Relaxed structures from a DFT study of an ordered monolayer of the thiol C8H18S (R-SH → RS* + ½ H2, R = octyl) on bare Cu(100)

They can include metastable forms, forms that only their symmetry keeps from distorting, and reference structures, such as a clean host or a free molecule. Many lattices were held, and may come from another functional. Learned potentials proposed many of the starting structures, and made any amorphous part.

A slab (16 C, 24 Cu, 34 H and 2 S atoms), relaxed in rev-vdW-DF2 with the first 12 atoms held:
76
Lattice="2.5175 7.5525 0 -5.035 0 0 0 0 36" pbc="T T F"
Cu -3.776 1.259 1
Cu -1.259 1.259 1
Cu -1.259 3.776 1
Cu 1.259 3.776 1
Cu -1.259 6.294 1
Cu 1.259 6.294 1
Cu -2.518 0 2.78
Cu 0 0 2.78
Cu -2.518 2.518 2.78
Cu 0 2.518 2.78
Cu -2.517 5.035 2.78
Cu 0 5.035 2.78
Cu -1.254 1.265 4.622
Cu -1.261 3.78 4.596
Cu 1.242 3.788 4.648
Cu -1.254 6.293 4.628
Cu 1.257 6.273 4.633
Cu -3.767 1.254 4.667
Cu -4.966 0.031 6.462
Cu -2.524 0.022 6.467
Cu -2.573 2.482 6.46
Cu 0.026 2.486 6.465
Cu -2.543 5.051 6.463
Cu -0.017 5.052 6.5
S -1.333 3.71 7.931
S 1.312 6.759 8.123
H -1.606 1.238 9.37
C -1.174 0.265 9.65
H -4.23 1.131 9.659
C -1.696 4.035 9.724
H -2.398 4.886 9.724
H 0.101 5.178 10.019
H -2.222 3.148 10.114
H -1.764 7.007 10.213
C -4.822 0.418 10.266
H 0.264 3.469 10.426
H 0.656 7.324 10.357
C -0.424 4.332 10.5
C 0.119 0.871 11.728
H -0.477 1.8 11.795
H -3.017 1.901 11.928
C -0.703 4.649 11.971
H -1.374 5.527 12.043
H -0.457 0.114 12.296
H -2.947 0.176 12.301
H 1.123 5.758 12.316
C -3.572 1.08 12.425
H -1.259 3.811 12.434
H 1.247 4.037 12.673
C 0.573 4.91 12.769
C -3.72 1.383 13.917
H 0.683 2.28 14.055
H -1.842 2.428 14.193
C 0.315 5.194 14.247
H -0.333 6.086 14.345
H -4.275 0.554 14.398
H -1.751 0.691 14.488
C -2.392 1.58 14.646
H -2.873 6.252 14.64
H -0.264 4.357 14.683
H -2.784 4.515 14.925
C 1.594 5.396 15.056
C -2.554 1.824 16.147
H -3.187 2.715 16.308
H -0.656 2.85 16.464
C 1.346 5.631 16.545
H -3.111 0.979 16.592
H 0.711 6.526 16.672
H -0.589 1.102 16.759
C -1.222 1.997 16.873
H 0.76 4.787 16.955
H -1.79 6.623 16.95
H -1.78 4.881 17.286
C -2.398 5.791 17.344
H -1.363 2.174 17.951
H -2.596 5.996 18.408

A slab (16 C, 24 Cu, 34 H and 2 S atoms), relaxed in rev-vdW-DF2 with the first 12 atoms held:
76
Lattice="5.035 0 0 0 7.5525 0 0 0 36" pbc="T T F"
Cu 1.259 1.259 1
Cu 3.776 1.259 1
Cu 1.259 3.776 1
Cu 3.776 3.776 1
Cu 1.259 6.294 1
Cu 3.776 6.294 1
Cu 0 0 2.78
Cu 2.518 0 2.78
Cu 0 2.518 2.78
Cu 2.518 2.518 2.78
Cu 0 5.035 2.78
Cu 2.518 5.035 2.78
Cu 1.255 1.271 4.645
Cu 3.783 1.282 4.596
Cu 1.267 3.753 4.597
Cu 3.773 3.765 4.645
Cu 1.255 6.31 4.628
Cu 3.773 6.278 4.629
Cu 5.004 5.062 6.422
Cu 2.485 7.526 6.421
Cu 0.023 2.535 6.498
Cu 2.54 2.502 6.496
Cu 2.539 5.065 6.456
Cu 0.021 7.523 6.454
S 3.75 1.011 8.005
S 1.232 4.033 8.011
H 0.7 5.863 9.491
H 3.221 6.742 9.496
C 3.458 0.252 9.679
C 0.94 4.803 9.68
H 1.421 0.933 9.857
H 3.94 4.118 9.862
H 4.417 0.309 10.219
H 1.899 4.752 10.221
C 2.353 0.957 10.452
C 4.872 4.099 10.458
H 2.613 2.025 10.574
H 0.1 3.032 10.584
H 4.361 5.809 11.688
H 1.846 6.804 11.689
C 2.142 0.309 11.826
C 4.659 4.752 11.829
H 0.137 1.05 12.18
H 2.654 4.01 12.183
H 3.109 0.282 12.366
H 0.59 4.782 12.369
C 1.109 1.011 12.708
C 3.626 4.051 12.711
H 1.411 2.063 12.867
H 3.929 2.999 12.872
H 3.141 5.797 13.892
H 0.626 6.819 13.891
C 0.927 0.318 14.06
C 3.442 4.745 14.062
H 3.964 1.044 14.459
H 1.444 4.019 14.46
H 1.904 0.273 14.577
H 4.419 4.791 14.58
C 4.942 0.993 14.977
C 2.421 4.072 14.979
H 0.209 2.041 15.16
H 2.723 3.023 15.162
H 1.94 5.84 16.12
H 4.466 6.776 16.118
C 4.764 0.269 16.314
C 2.242 4.795 16.315
H 2.756 1.005 16.737
H 0.235 4.057 16.739
H 0.703 0.215 16.832
H 3.216 4.852 16.834
C 3.739 0.932 17.231
C 1.218 4.128 17.232
H 4.048 1.955 17.503
H 1.529 3.104 17.499
H 3.602 0.364 18.165
H 1.083 4.692 18.168

A slab (16 C, 24 Cu, 34 H and 2 S atoms), relaxed in rev-vdW-DF2 with the first 12 atoms held:
76
Lattice="2.5175 7.5525 0 -5.035 0 0 0 0 36" pbc="T T F"
Cu -3.776 1.259 1
Cu -1.259 1.259 1
Cu -1.259 3.776 1
Cu 1.259 3.776 1
Cu -1.259 6.294 1
Cu 1.259 6.294 1
Cu -2.518 0 2.78
Cu 0 0 2.78
Cu -2.518 2.518 2.78
Cu 0 2.518 2.78
Cu -2.517 5.035 2.78
Cu 0 5.035 2.78
Cu -3.757 3.779 4.628
Cu -1.253 3.771 4.578
Cu -1.267 6.294 4.621
Cu -1.268 1.245 4.654
Cu -3.78 1.268 4.65
Cu 1.251 6.303 4.672
Cu 0.052 2.496 6.439
Cu 0.043 5.062 6.422
Cu -2.536 0.023 6.525
Cu -0.083 0.015 6.499
Cu -2.516 2.489 6.454
Cu -2.535 5.053 6.47
S -1.177 3.795 7.898
S -1.347 7.185 8.32
H -3.888 1.919 9.184
C -4.017 0.919 9.63
C -0.893 4.213 9.681
H -0.307 5.146 9.662
H -1.092 1.339 9.849
H -2.842 5.099 9.865
H -0.279 3.406 10.104
H -3.167 0.734 10.307
C -0.303 0.795 10.399
C -2.199 4.4 10.432
H 1.892 7.29 10.413
H -2.742 3.438 10.481
C -0.174 1.3 11.842
H 0.265 2.318 11.847
C -1.954 4.938 11.842
H -1.465 5.93 11.773
H -2.205 1.995 12.126
H 1.091 5.729 12.161
H -4.475 0.664 12.374
H -1.235 4.283 12.371
H -1.944 0.318 12.613
C -1.484 1.325 12.63
H 1.303 4.061 12.698
C -3.232 5.049 12.669
C -1.303 1.779 14.08
H -0.822 2.777 14.091
C -2.985 5.526 14.098
H -2.501 6.522 14.074
H -3.316 2.523 14.364
H 0.052 6.275 14.459
H -0.594 1.102 14.593
H -2.257 4.851 14.585
H -3.091 0.849 14.875
C -2.607 1.845 14.876
C 0.781 5.596 14.943
H 0.296 4.6 14.956
C -2.415 2.311 16.32
H -1.931 3.306 16.315
C 1.028 6.057 16.38
H 1.504 7.055 16.361
H 0.591 3.052 16.62
H -1.007 6.751 16.735
H -1.708 1.636 16.834
H 1.759 5.382 16.86
C -3.721 2.382 17.109
H -4.192 1.388 17.185
C -0.25 6.111 17.215
H -0.692 5.106 17.326
H -3.558 2.752 18.134
H -0.065 6.507 18.225

A slab (16 C, 28 Cu, 34 H and 2 S atoms), relaxed in rev-vdW-DF2 with the first 14 atoms held:
80
Lattice="-7.5525 2.5175 0 -2.5175 -5.035 0 0 0 36" pbc="T T F"
Cu -3.776 -3.776 1
Cu -8.811 -1.259 1
Cu -6.294 -1.259 1
Cu -3.776 -1.259 1
Cu -1.259 -1.259 1
Cu -6.294 1.259 1
Cu -3.776 1.259 1
Cu -7.553 -2.517 2.78
Cu -5.035 -2.518 2.78
Cu -2.518 -2.518 2.78
Cu -7.553 0 2.78
Cu -5.035 0 2.78
Cu -2.518 0 2.78
Cu 0 0 2.78
Cu -6.286 -3.775 4.628
Cu -3.772 -3.785 4.601
Cu -6.304 -1.271 4.642
Cu -6.313 1.28 4.606
Cu -8.81 -1.254 4.673
Cu -3.764 -1.253 4.651
Cu -1.254 -1.27 4.675
Cu -4.988 -0.041 6.416
Cu -7.536 -2.504 6.474
Cu -5.079 -2.471 6.455
Cu -2.496 -2.486 6.495
Cu -7.557 -0.036 6.498
Cu -2.537 -0.02 6.478
Cu -0.016 0.005 6.526
S -3.811 -3.721 7.973
S -6.139 1.135 7.966
H -5.721 -1.439 9.465
C -5.661 0.708 9.704
H -4.561 0.777 9.732
C -3.373 -3.912 9.772
H -2.27 -3.873 9.811
H -1.001 -1.028 9.772
H -7.247 -0.728 10.012
C -6.148 -0.668 10.136
H -2.492 -0.208 10.247
H -3.774 -3.027 10.294
C -1.391 -0.176 10.361
H -6.074 1.499 10.351
H -5.929 -3.102 11.537
C -5.761 -0.938 11.594
H -4.657 -0.918 11.685
C -1.014 -0.33 11.839
H -8.658 0.023 11.864
H -7.466 2.259 11.949
H -7.394 -2.275 12.078
C -6.289 -2.257 12.157
H -6.127 -0.108 12.228
H -3.943 -4.515 12.418
H -2.598 -1.705 12.385
C -1.494 -1.644 12.458
C -5.878 -2.474 13.613
H -3.565 0.402 13.623
H -4.772 -2.469 13.681
C -1.072 -1.808 13.919
H -8.763 -1.452 13.972
H -7.519 0.75 13.988
H -6.217 -1.613 14.22
H -5.003 1.267 14.175
C -3.896 1.268 14.229
H -2.677 -3.14 14.501
H -1.439 -0.943 14.505
C -1.571 -3.103 14.561
H -4.87 -3.967 15.726
H -3.678 -1.104 15.725
C -3.458 1.068 15.681
C -8.693 -0.749 16.019
H -7.587 -0.733 16.074
H -6.376 2.113 16.093
H -6.301 -3.098 16.283
H -5.103 -0.218 16.312
C -4 -0.219 16.3
H -1.484 -2.392 16.601
H -2.771 -4.56 16.672
C -9.221 -2.034 16.657
H -3.655 -0.349 17.338
H -8.873 -2.147 17.696

A slab (16 C, 28 Cu, 34 H and 2 S atoms), relaxed in rev-vdW-DF2 with the first 14 atoms held:
80
Lattice="-7.5525 2.5175 0 -2.5175 -5.035 0 0 0 36" pbc="T T F"
Cu -3.776 -3.776 1
Cu -8.811 -1.259 1
Cu -6.294 -1.259 1
Cu -3.776 -1.259 1
Cu -1.259 -1.259 1
Cu -6.294 1.259 1
Cu -3.776 1.259 1
Cu -7.553 -2.517 2.78
Cu -5.035 -2.518 2.78
Cu -2.518 -2.518 2.78
Cu -7.553 0 2.78
Cu -5.035 0 2.78
Cu -2.518 0 2.78
Cu 0 0 2.78
Cu -3.796 -3.78 4.637
Cu -6.291 -1.252 4.641
Cu -1.26 -1.286 4.637
Cu -8.805 -1.243 4.632
Cu -3.78 -1.25 4.595
Cu -6.295 -3.761 4.667
Cu -6.272 1.243 4.663
Cu -7.551 2.507 6.37
Cu -5.068 -2.558 6.473
Cu -2.517 -2.586 6.459
Cu -7.58 -2.508 6.511
Cu -2.446 0.001 6.487
Cu -7.579 0.072 6.538
Cu -5.038 0.061 6.486
S -3.785 -1.288 7.916
S -7.265 -1.227 8.369
H -9.634 -1.68 8.72
C -8.759 -1.577 9.389
H -5.789 1.36 9.494
H -3.938 -3.642 9.832
H -5.538 -2.886 9.755
C -3.912 -1.474 9.761
H -8.929 -0.706 10.047
H -2.886 -1.351 10.144
H -4.516 -0.616 10.096
C -8.53 -2.848 10.195
C -4.535 -2.792 10.207
H -0.532 -0.895 10.434
H -7.633 -2.712 10.828
C -7.2 1.803 11.076
H -6.704 -0.292 11.25
C -4.63 -2.841 11.738
H -9.979 -2.385 11.74
H -2.276 0.038 11.916
C -6.918 0.562 11.923
H -3.826 0.879 11.911
H -5.174 -1.947 12.098
H -3.614 -2.76 12.171
C -5.309 -4.095 12.294
H -1.43 -2.48 12.29
H -5.995 0.729 12.513
C -8.055 0.198 12.874
H -7.537 -1.896 13.056
H -8.264 1.056 13.543
C -7.774 -1.043 13.721
C -2.805 0.91 13.824
H -2.278 -4.124 13.999
H -3.098 -1.233 13.989
H -4.581 -0.291 14.14
H -4.281 -4.098 14.194
H -5.795 -3.202 14.207
H -6.868 -0.872 14.335
C -3.511 -0.305 14.426
C -8.942 -1.421 14.63
H -5.906 1.509 14.883
H -1.646 -3.074 15.271
C -8.674 -2.647 15.501
C -3.393 -0.367 15.95
H -7.034 2.127 16.115
H -7.828 -2.471 16.186
H -3.872 -2.487 16.177
H -2.325 -0.467 16.224
H -5.27 -1.405 16.345
H -3.725 0.595 16.381
C -4.195 -1.51 16.572
H -4.086 -1.536 17.667

A slab (16 C, 28 Cu, 34 H and 2 S atoms), relaxed in rev-vdW-DF2 with the first 14 atoms held:
80
Lattice="-7.5525 2.5175 0 -2.5175 -5.035 0 0 0 36" pbc="T T F"
Cu -3.776 -3.776 1
Cu -8.811 -1.259 1
Cu -6.294 -1.259 1
Cu -3.776 -1.259 1
Cu -1.259 -1.259 1
Cu -6.294 1.259 1
Cu -3.776 1.259 1
Cu -7.553 -2.517 2.78
Cu -5.035 -2.518 2.78
Cu -2.518 -2.518 2.78
Cu -7.553 0 2.78
Cu -5.035 0 2.78
Cu -2.518 0 2.78
Cu 0 0 2.78
Cu -6.294 -3.75 4.646
Cu -3.762 -3.783 4.619
Cu -3.796 -1.265 4.627
Cu -1.262 -1.279 4.643
Cu -6.289 1.259 4.591
Cu -6.297 -1.267 4.685
Cu -8.8 -1.243 4.659
Cu -2.517 -0.01 6.354
Cu -2.544 -5.01 6.451
Cu -7.538 -2.476 6.49
Cu -5.066 -2.516 6.545
Cu -2.511 -2.52 6.49
Cu -7.575 0.002 6.501
Cu -4.986 -0.024 6.451
S -6.312 1.313 7.953
S -3.768 -2.941 8.366
H -3.331 -0.561 8.661
C -3.315 -1.435 9.34
H -8.731 -1.234 9.522
H -0.342 -0.627 9.641
H -2.268 -1.585 9.655
C -6.805 1.735 9.694
H -5.24 -1.011 10.223
C -8.641 -2.058 10.253
H -6.598 0.84 10.302
H -7.561 -2.245 10.4
C -4.196 -1.176 10.553
H -3.678 0.922 10.644
H -4.209 -2.065 11.212
C -3.671 0.044 11.319
H -2.838 -3.999 11.373
H -1.187 -2.096 11.592
C -9.317 -1.669 11.575
H -2.605 -0.126 11.57
H -9.284 -2.53 12.27
C -8.718 -0.449 12.274
H -5.497 0.561 12.375
H -7.65 -0.635 12.501
C -4.431 0.368 12.604
H -6.37 -2.584 12.661
C -6.356 -3.462 13.337
H -2.974 -2.422 13.327
H -4.42 -0.514 13.273
H -5.287 -3.659 13.549
C -1.91 -2.618 13.565
H -1.313 -0.537 13.643
H -1.908 -3.5 14.235
C -1.332 -1.418 14.315
H -8.14 -2.911 14.436
C -7.069 -3.106 14.641
H -7.828 0.896 14.578
H -6.501 -1.022 14.659
C -6.458 -1.891 15.342
H -3.154 -0.829 15.315
H -4.528 1.059 15.327
H -5.384 -2.081 15.525
C -2.109 -1.067 15.585
H -3.949 -4.033 15.724
H -2.16 -1.958 16.239
C -1.494 0.1 16.355
H -8.218 -1.327 16.503
C -7.149 -1.544 16.66
H -0.47 -0.142 16.687
H -6.695 -0.661 17.138
H -2.084 0.357 17.249
H -7.083 -2.383 17.373

A slab (8 C, 16 Cu, 17 H and 1 S atoms), relaxed in rev-vdW-DF2 with the first 8 atoms held:
42
Lattice="5.035 0 0 0 5.035 0 0 0 36" pbc="T T F"
Cu 1.259 1.259 1
Cu 3.776 1.259 1
Cu 1.259 3.776 1
Cu 3.776 3.776 1
Cu 0 0 2.78
Cu 2.518 0 2.78
Cu 0 2.518 2.78
Cu 2.518 2.518 2.78
Cu 1.261 1.249 4.63
Cu 1.257 3.789 4.592
Cu 3.778 3.778 4.62
Cu 3.779 1.259 4.674
Cu 2.547 2.495 6.435
Cu 2.54 0.016 6.477
Cu 5.008 0.026 6.466
Cu 5.019 2.503 6.454
S 1.285 3.651 7.967
H 4.695 1.561 9.174
H 2.167 1.941 9.418
C 1.417 2.729 9.591
C 0.085 2.138 10.02
H 4.404 2.951 10.241
H 1.814 3.445 10.331
H 3.498 0.053 10.879
H 0.958 0.409 10.973
C 0.249 1.218 11.233
C 3.973 0.602 11.718
H 3.265 1.406 11.997
H 0.718 1.775 12.068
H 4.854 3.875 12.61
H 2.35 3.55 12.659
C 4.172 4.695 12.905
C 2.878 4.105 13.46
H 4.694 0.205 13.716
H 2.197 4.924 13.759
H 3.778 2.351 14.348
H 1.258 2.033 14.452
C 3.105 3.174 14.652
C 1.81 2.599 15.221
H 3.643 3.729 15.444
H 1.143 3.401 15.579
H 2 1.917 16.065

A slab (8 C, 16 Cu, 17 H and 1 S atoms), relaxed in rev-vdW-DF2 with the first 8 atoms held:
42
Lattice="2.5175 5.035 0 -5.035 0 0 0 0 36" pbc="T T F"
Cu -3.776 1.259 1
Cu -1.259 1.259 1
Cu -1.259 3.776 1
Cu 1.259 3.776 1
Cu -2.518 0 2.78
Cu 0 0 2.78
Cu -2.518 2.518 2.78
Cu 0 2.518 2.78
Cu -1.274 1.276 4.644
Cu 1.255 3.771 4.584
Cu -3.768 1.242 4.666
Cu -1.246 3.777 4.653
Cu -5.009 0.024 6.424
Cu -0.036 2.485 6.441
Cu -2.512 0.024 6.502
Cu -2.521 2.501 6.493
S 1.39 3.857 8.021
H -0.407 1.48 9.119
H -1.661 4.326 9.316
C -2.735 4.411 9.556
C -0.595 0.79 9.965
H -1.681 0.838 10.175
H -2.98 3.677 10.342
H -3.758 1.275 10.924
H -0.136 3.371 10.922
C 0.201 1.247 11.19
C -0.223 2.615 11.725
H 0.107 0.495 11.998
H -1.297 2.583 11.994
H -2.217 0.153 12.703
H -3.368 3.072 12.674
C 0.592 3.055 12.942
C 0.189 4.421 13.494
H 0.496 2.293 13.739
H -0.888 4.407 13.751
H -1.827 1.959 14.515
H 2.068 4.862 14.47
C 0.992 4.842 14.726
C -1.948 1.17 15.276
H 0.882 4.072 15.512
H -3.008 1.163 15.578
H -1.351 1.458 16.156

A slab (8 C, 16 Cu, 17 H and 1 S atoms), relaxed in rev-vdW-DF2 with the first 8 atoms held:
42
Lattice="2.5175 5.035 0 -5.035 0 0 0 0 36" pbc="T T F"
Cu -3.776 1.259 1
Cu -1.259 1.259 1
Cu -1.259 3.776 1
Cu 1.259 3.776 1
Cu -2.518 0 2.78
Cu 0 0 2.78
Cu -2.518 2.518 2.78
Cu 0 2.518 2.78
Cu 1.255 3.778 4.579
Cu -3.782 1.24 4.655
Cu -1.259 1.276 4.662
Cu -1.246 3.776 4.654
Cu -5.015 0.017 6.47
Cu -2.538 0.042 6.473
Cu -2.498 2.495 6.454
Cu -0.021 2.476 6.489
S 1.305 3.751 7.945
H -1.339 4.704 9.359
H -2.668 2.574 9.748
C -3.14 3.569 9.702
H -0.149 0.616 10.051
C -2.163 4.666 10.099
H 0.997 3.563 10.342
H -2.326 0.579 11.236
H -1.085 3.44 11.518
C -1.598 4.422 11.501
C -3.147 0.473 11.972
H -3.667 1.451 11.986
H -2.429 4.336 12.228
H -0.785 1.407 13.148
H 0.488 4.251 13.334
C -2.564 0.187 13.355
C -1.62 1.275 13.865
H -2.154 2.246 13.882
H -3.392 0.055 14.078
H 0.733 2.228 15.077
H -0.519 0.019 15.239
C -1.054 0.987 15.257
C -0.122 2.089 15.76
H -0.652 3.054 15.824
H -1.892 0.856 15.967
H 0.279 1.86 16.759
